Relaxed crystal structures

C2S7Cl6 (P-1), relaxed in r2SCAN+rVV10:
{"group": "P-1", "cell": {"a": 5.653, "b": 10.928, "c": 12.479, "alpha": 104.71, "beta": 92.68, "gamma": 96.24}, "sites": [["C", "2i", 0.0095, 0.0341, 0.32], ["C", "2i", 0.4296, 0.4571, 0.6744], ["S", "2i", 0.0767, 0.0112, 0.8293], ["S", "2i", 0.0893, 0.1355, 0.1194], ["S", "2i", 0.1511, 0.7328, 0.8704], ["S", "2i", 0.2127, 0.7291, 0.1358], ["S", "2i", 0.2773, 0.5418, 0.1142], ["S", "2i", 0.3753, 0.7931, 0.013], ["S", "2i", 0.3873, 0.4546, 0.8188], ["Cl", "2i", 0.0912, 0.8193, 0.6106], ["Cl", "2i", 0.1376, 0.0941, 0.6355], ["Cl", "2i", 0.1344, 0.4576, 0.6196], ["Cl", "2i", 0.3226, 0.0476, 0.3489], ["Cl", "2i", 0.3878, 0.4043, 0.3353], ["Cl", "2i", 0.4494, 0.6801, 0.401]]}

C4H6O2S2 (P-1), relaxed in r2SCAN+rVV10:
{"group": "P-1", "cell": {"a": 5.17, "b": 5.671, "c": 10.46, "alpha": 84.97, "beta": 90.11, "gamma": 71.2}, "sites": [["C", "2i", 0.0518, 0.2216, 0.1155], ["C", "2i", 0.1046, 0.3869, 0.2108], ["C", "2i", 0.1308, 0.3697, 0.7859], ["C", "2i", 0.158, 0.2486, 0.3455], ["H", "2i", 0.0568, 0.2214, 0.7577], ["H", "2i", 0.2254, 0.357, 0.4119], ["H", "2i", 0.2168, 0.9082, 0.0439], ["H", "2i", 0.2428, 0.3124, 0.8777], ["H", "2i", 0.2914, 0.4276, 0.182], ["H", "2i", 0.3066, 0.061, 0.3478], ["O", "2i", 0.1622, 0.7253, 0.9487], ["O", "2i", 0.26, 0.0167, 0.1074], ["S", "2i", 0.1649, 0.7822, 0.6036], ["S", "2i", 0.3717, 0.4064, 0.6625]]}

C2N2S3 (Pnma), relaxed in r2SCAN+rVV10:
{"group": "Pnma", "cell": {"a": 9.92, "b": 12.658, "c": 4.133}, "sites": [["C", "8d", 0.2082, 0.1092, 0.0154], ["N", "8d", 0.1915, 0.6002, 0.3726], ["S", "4c", 0.48, 0.25, 0.4892], ["S", "8d", 0.0656, 0.1193, 0.2327]]}
